Relaxed structures: P63/mmc Mg(0001) on Pmna PdP2O6(210)

15 cells of Mg(0001) on 2 of PdP2O6(210), with [4-510] along [001]; the film is strained by +3.7% and −4.0% in the plane and +0.0% along its normal. The learned potential PET-MAD placed the film on the substrate, for up to three pairs of terminations. DFT then relaxed up to 6 Å on each side of the interface, with the rest of the substrate held and the rest of the film rigid, and the same atoms of each slab alone.

The interface (Mg75O120P40Pd20), relaxed in r2SCAN+rVV10:
255
Lattice="-8.2961 0 0 -4.148 -15.3867 0 0 0 43.2" pbc="T T F"
O -8.799 -15.212 6.613
O -4.651 -15.212 6.613
O -9.866 -7.522 6.616
O -5.717 -7.522 6.616
O -11.234 -13.688 7.788
O -7.086 -13.688 7.788
O -7.423 -5.99 7.793
O -3.275 -5.99 7.793
P -12.274 -14.915 7.867
P -8.126 -14.915 7.867
P -6.387 -7.223 7.872
P -2.239 -7.223 7.872
O -9.571 -11.931 8.386
O -5.423 -11.931 8.386
O -9.089 -4.24 8.402
O -4.941 -4.24 8.402
Pd -10.464 -10.114 8.463
Pd -6.316 -10.114 8.463
Pd -8.19 -2.426 8.471
Pd -4.042 -2.426 8.471
O -7.164 -8.331 8.596
O -3.015 -8.331 8.596
O -7.348 -0.639 8.587
O -3.2 -0.639 8.587
P -10.219 -13.194 8.902
P -6.071 -13.194 8.902
P -8.438 -5.505 8.91
P -4.29 -5.505 8.91
O -9.134 -14.327 9.01
O -4.986 -14.327 9.01
O -9.522 -6.639 9.012
O -5.374 -6.639 9.012
O -10.983 -13.12 10.201
O -6.835 -13.12 10.201
O -9.578 -9.727 10.244
O -5.43 -9.727 10.244
O -7.673 -5.437 10.209
O -3.525 -5.437 10.209
O -4.939 -2.026 10.242
O -0.791 -2.026 10.242
P -10.373 -9.711 11.52
P -6.225 -9.711 11.52
O -7.256 -8.502 11.513
O -3.108 -8.502 11.513
P -8.295 -2.017 11.519
P -4.146 -2.017 11.519
O -7.263 -0.81 11.514
O -3.115 -0.81 11.514
O -11.14 -10.922 11.948
O -6.992 -10.922 11.948
O -7.526 -3.228 11.941
O -3.378 -3.228 11.941
Pd -10.324 -12.74 12.043
Pd -6.176 -12.74 12.043
Pd -8.338 -5.049 12.045
Pd -4.189 -5.049 12.045
O -9.603 -14.596 12.225
O -5.455 -14.596 12.225
O -9.063 -6.903 12.225
O -4.915 -6.903 12.225
O -9.333 -9.317 12.662
O -5.185 -9.317 12.662
P -8.296 -8.111 12.656
P -4.148 -8.111 12.656
O -5.185 -1.624 12.662
O -1.037 -1.624 12.662
P -6.222 -0.417 12.656
P -2.074 -0.417 12.656
O -9.603 -12.28 13.871
O -5.455 -12.28 13.871
O -7.529 -8.12 13.938
O -3.381 -8.12 13.938
O -9.064 -4.587 13.871
O -4.915 -4.587 13.871
O -6.989 -0.427 13.938
O -2.842 -0.427 13.938
O -7.259 -11.083 15.148
O -3.111 -11.083 15.148
O -7.259 -3.39 15.148
O -3.111 -3.39 15.148
P -10.37 -12.289 15.153
P -6.222 -12.289 15.153
P -8.296 -4.596 15.153
P -4.148 -4.596 15.153
O -11.137 -13.497 15.584
O -6.989 -13.497 15.584
O -7.529 -5.804 15.584
O -3.381 -5.804 15.584
Pd -10.37 -15.337 15.721
Pd -6.222 -15.337 15.721
Pd -8.296 -7.644 15.721
Pd -4.148 -7.644 15.721
O -9.064 -9.484 15.858
O -4.915 -9.484 15.858
O -5.455 -1.79 15.858
O -1.307 -1.79 15.858
O -9.333 -11.898 16.294
O -5.185 -11.898 16.294
P -8.296 -10.692 16.288
P -4.148 -10.692 16.288
O -9.333 -4.204 16.294
O -5.185 -4.204 16.294
P -6.222 -2.998 16.288
P -2.074 -2.998 16.288
O -9.603 -14.861 17.503
O -5.455 -14.861 17.503
O -9.063 -7.168 17.503
O -4.915 -7.168 17.503
O -7.529 -10.701 17.571
O -3.381 -10.701 17.571
O -6.989 -3.008 17.571
O -2.841 -3.008 17.571
P -10.37 -14.87 18.786
P -6.222 -14.87 18.786
O -11.407 -13.664 18.78
O -7.259 -13.664 18.78
P -8.296 -7.177 18.786
P -4.148 -7.177 18.786
O -7.259 -5.971 18.78
O -3.111 -5.971 18.78
O -7.516 -8.397 19.209
O -3.367 -8.397 19.213
O -6.98 -0.71 19.21
Pd -6.224 -2.575 19.318
O -2.801 -0.713 19.252
Pd -8.221 -10.252 19.374
Pd -4.097 -10.238 19.36
O -5.454 -4.397 19.444
O -1.294 -4.405 19.413
Pd -2.084 -2.599 19.353
O -9.022 -12.066 19.516
O -4.906 -12.052 19.467
O -9.338 -14.49 19.941
O -5.174 -14.471 19.938
P -4.133 -13.254 19.947
O -9.337 -6.811 19.935
O -5.182 -6.814 19.936
P -8.263 -13.28 20.008
P -6.243 -5.581 19.977
P -2.09 -5.573 19.974
O -5.524 -2.145 21.141
O -7.6 -13.285 21.32
O -11.728 -13.19 21.253
O -8.745 -9.818 21.299
O -4.636 -9.812 21.303
O -6.925 -5.562 21.266
O -2.769 -5.495 21.265
O -1.444 -2.299 21.27
O -7.37 -0.795 22.237
P -6.481 -2.177 22.27
O -2.863 -8.331 22.406
O -7.102 -8.218 22.449
P -8.021 -9.552 22.549
O -3.229 -0.988 22.468
P -3.932 -9.502 22.553
P -2.122 -2.189 22.564
O -7.305 -3.266 22.799
O -4.999 -14.522 23.13
O -9.397 -6.624 23.143
Pd -4.207 -12.595 23.35
O -7.219 -10.574 23.296
O -9.071 -14.757 23.38
O -3.322 -10.602 23.406
O -2.745 -3.271 23.381
P -8.346 -0.353 23.385
P -10.132 -7.833 23.509
O -5.595 -6.363 23.503
O -5.447 -1.813 23.53
O -9.129 -9.086 23.645
O -4.958 -8.838 23.594
P -6.117 -7.723 23.574
O -1.062 -1.544 23.627
P -4.303 -0.706 23.553
Mg -10.411 -13.749 24.406
Pd -7.619 -12.857 24.441
Pd -9.358 -4.867 24.53
Pd -6.614 -4.469 24.629
O -7.485 -0.276 24.679
O -2.522 -7.875 24.901
O -6.707 -8.118 24.982
O -3.756 -1.039 24.963
Mg -6.807 -10.333 25.227
Mg -3.376 -11.088 25.404
Mg -2.875 -3.075 25.378
Mg -5.932 -2.082 25.657
Mg -5.441 -12.996 25.775
Mg -7.619 -6.526 26.007
Mg -7.616 -14.863 26.241
Mg -2.39 -6.102 26.21
Mg -4.722 -8.2 26.3
Mg -9.775 -8.999 26.374
Mg -8.905 -12.066 26.458
Mg -8.279 -3.679 26.464
Mg -0.196 -0.444 26.469
Mg -5.128 -4.872 26.554
Mg -5.45 -10.961 28.202
Mg -9.898 -15.151 28.458
Mg -4.653 -14.044 28.805
Mg -10.755 -12.067 28.829
Mg -8.415 -10.12 28.835
Mg -9.256 -7.04 28.773
Mg -1.896 -3.952 28.81
Mg -4.84 -2.839 28.756
Mg -2.581 -0.886 28.788
Mg -3.221 -9.073 28.888
Mg -6.315 -8.006 28.877
Mg -3.999 -6.108 28.903
Mg -7.845 -1.919 28.912
Mg -7.621 -13.149 28.962
Mg -7.056 -4.989 28.962
Mg -8.05 -14.968 31.426
Mg -11.092 -13.942 31.426
Mg -5.838 -12.916 31.426
Mg -8.88 -11.89 31.426
Mg -3.625 -10.865 31.426
Mg -6.667 -9.839 31.426
Mg -9.709 -8.813 31.426
Mg -4.455 -7.787 31.426
Mg -7.497 -6.762 31.426
Mg -2.243 -5.736 31.426
Mg -5.285 -4.71 31.426
Mg -8.326 -3.684 31.426
Mg -3.072 -2.659 31.426
Mg -6.114 -1.633 31.426
Mg -0.86 -0.607 31.426
Mg -9.855 -15.227 34.019
Mg -4.601 -14.201 34.019
Mg -7.643 -13.175 34.019
Mg -10.684 -12.149 34.019
Mg -5.43 -11.124 34.019
Mg -8.472 -10.098 34.019
Mg -3.218 -9.072 34.019
Mg -6.26 -8.046 34.019
Mg -9.302 -7.021 34.019
Mg -4.048 -5.995 34.019
Mg -7.09 -4.969 34.019
Mg -1.835 -3.943 34.019
Mg -4.877 -2.917 34.019
Mg -7.919 -1.892 34.019
Mg -2.665 -0.866 34.019
Mg -8.05 -14.968 36.633
Mg -11.092 -13.943 36.633
Mg -5.838 -12.917 36.633
Mg -8.88 -11.891 36.633
Mg -3.625 -10.865 36.633
Mg -6.667 -9.839 36.633
Mg -9.709 -8.814 36.633
Mg -4.455 -7.788 36.633
Mg -7.497 -6.762 36.633
Mg -2.243 -5.736 36.633
Mg -5.285 -4.711 36.633
Mg -8.327 -3.685 36.633
Mg -3.072 -2.659 36.633
Mg -6.114 -1.633 36.633
Mg -0.86 -0.607 36.633

The strained slab of P63/mmc Mg(0001) alone (Mg75), relaxed in r2SCAN+rVV10:
75
Lattice="-8.2961 0 0 -4.148 -15.3867 0 0 0 24" pbc="T T F"
Mg -8.074 -14.941 6.799
Mg -11.115 -13.911 6.798
Mg -5.863 -12.89 6.797
Mg -8.904 -11.86 6.798
Mg -3.648 -10.835 6.798
Mg -6.69 -9.81 6.798
Mg -9.731 -8.781 6.794
Mg -4.478 -7.758 6.796
Mg -7.521 -6.734 6.804
Mg -2.267 -5.706 6.796
Mg -5.309 -4.682 6.797
Mg -8.349 -3.656 6.797
Mg -3.096 -2.631 6.795
Mg -6.138 -1.605 6.794
Mg -0.884 -0.579 6.799
Mg -9.877 -15.191 9.412
Mg -4.624 -14.165 9.411
Mg -7.667 -13.138 9.411
Mg -10.708 -12.111 9.411
Mg -5.454 -11.089 9.41
Mg -8.496 -10.059 9.411
Mg -3.243 -9.035 9.41
Mg -6.282 -8.01 9.412
Mg -9.326 -6.981 9.41
Mg -4.071 -5.956 9.41
Mg -7.112 -4.933 9.413
Mg -1.858 -3.904 9.41
Mg -4.9 -2.879 9.409
Mg -7.94 -1.855 9.41
Mg -2.688 -0.828 9.412
Mg -8.071 -14.938 11.999
Mg -11.113 -13.912 11.999
Mg -5.858 -12.886 11.999
Mg -8.9 -11.86 11.999
Mg -3.646 -10.835 11.999
Mg -6.688 -9.809 11.999
Mg -9.73 -8.783 11.999
Mg -4.476 -7.757 11.999
Mg -7.518 -6.732 11.999
Mg -2.263 -5.706 11.999
Mg -5.305 -4.68 11.999
Mg -8.347 -3.654 11.999
Mg -3.093 -2.628 11.999
Mg -6.135 -1.603 11.999
Mg -0.881 -0.577 11.999
Mg -9.876 -15.197 14.592
Mg -4.621 -14.171 14.592
Mg -7.663 -13.145 14.592
Mg -10.705 -12.12 14.592
Mg -5.451 -11.094 14.592
Mg -8.493 -10.068 14.592
Mg -3.239 -9.042 14.592
Mg -6.281 -8.016 14.592
Mg -9.322 -6.991 14.592
Mg -4.068 -5.965 14.592
Mg -7.11 -4.939 14.592
Mg -1.856 -3.913 14.592
Mg -4.898 -2.887 14.592
Mg -7.94 -1.862 14.592
Mg -2.686 -0.836 14.592
Mg -8.071 -14.938 17.206
Mg -11.113 -13.913 17.206
Mg -5.859 -12.887 17.206
Mg -8.9 -11.861 17.206
Mg -3.646 -10.835 17.206
Mg -6.688 -9.809 17.206
Mg -9.73 -8.784 17.206
Mg -4.476 -7.758 17.206
Mg -7.518 -6.732 17.206
Mg -2.264 -5.706 17.206
Mg -5.305 -4.681 17.206
Mg -8.347 -3.655 17.206
Mg -3.093 -2.629 17.206
Mg -6.135 -1.603 17.206
Mg -0.881 -0.577 17.206
